K4InBrCl4 (Cm)

This crystal was built from K4InBr5 (I4/m; itself a constructed crystal) by replacing 80% of the Br by Cl in an ordered pattern.

The geometry is from HSE06 (VASP, 450 eV cutoff) under symmetry constraints. Values from r2SCAN (VASP) and the machine-learned potential PET-OMAD-S follow a separate relaxation.

Computing times, on virtual CPUs of a shared Intel Xeon server
Method | k-points | One run
HSE06 (VASP) | 3×3×3 | 5.6 min on 16 CPUs
r2SCAN (VASP) | 4×4×4 | 4.6 min on 2 CPUs
SCAN+rVV10 (VASP) | 4×4×4 | 6 min on 2 CPUs
r2SCAN+D3(BJ) (VASP) | 4×4×4 | 12 min on 1 CPU
PET-OMAD-S | n/a | under 1 s on 1 CPU
One run is the wall time to compute the 10-atom cell from scratch, at fixed geometry with those k-points, plus any analysis of its bands, orbitals and charges, which differs between methods. Semilocal runs correct the energies, forces and stresses of HSE06 (VASP) for a coarse k-mesh, and a single run's time leaves them out.

The formation energy's elemental references include the Br2 molecule. The HSE06 k-mesh is coarse, which can put its gap about 0.05 eV off.

The crystal is monoclinic (Cm). Its primitive cell in POSCAR format:
K4InBrCl4
1.0
-5.0911 5.0863 3.2188
5.0911 -5.0863 3.2188
5.0886 5.0838 -3.2188
K Cl Br In
4 4 1 1
Direct
0.2004 0.3978 0.5982
0.8036 0.5944 0.398
0.5976 0.2081 0.8057
0.3909 0.7966 0.1876
0.5001 0.5028 0.0029
0.0994 0.6954 0.7948
0.8979 0.3001 0.198
0.3063 0.1007 0.4071
0.6989 0.8999 0.5988
0.0047 0.0041 0.0088

In has 1 Br at 3.29 and 5 Cl at 3.20 to 3.29 Å.

Band gap (eV): HSE06 gives 4.10, r2SCAN gives 3.55
Formation energy (eV/atom): HSE06 gives −1.786, r2SCAN gives −1.928, PET-OMAD-S gives −1.709
Volume per atom (Å³): HSE06 gives 33.32, r2SCAN gives 32.35, PET-OMAD-S gives 31.39
Harmonic-mean hole mass (m_e): r2SCAN gives 0.96

In HSE06 the gap is nearly direct.

At 0 K, PET-OMAD-S finds it unstable, with imaginary vibration at the zone centre (down to 42i cm⁻¹). Its HSE06 energy of mixing from K4InBr5 and K4InCl5 in the I4/m structure is +4 meV/atom.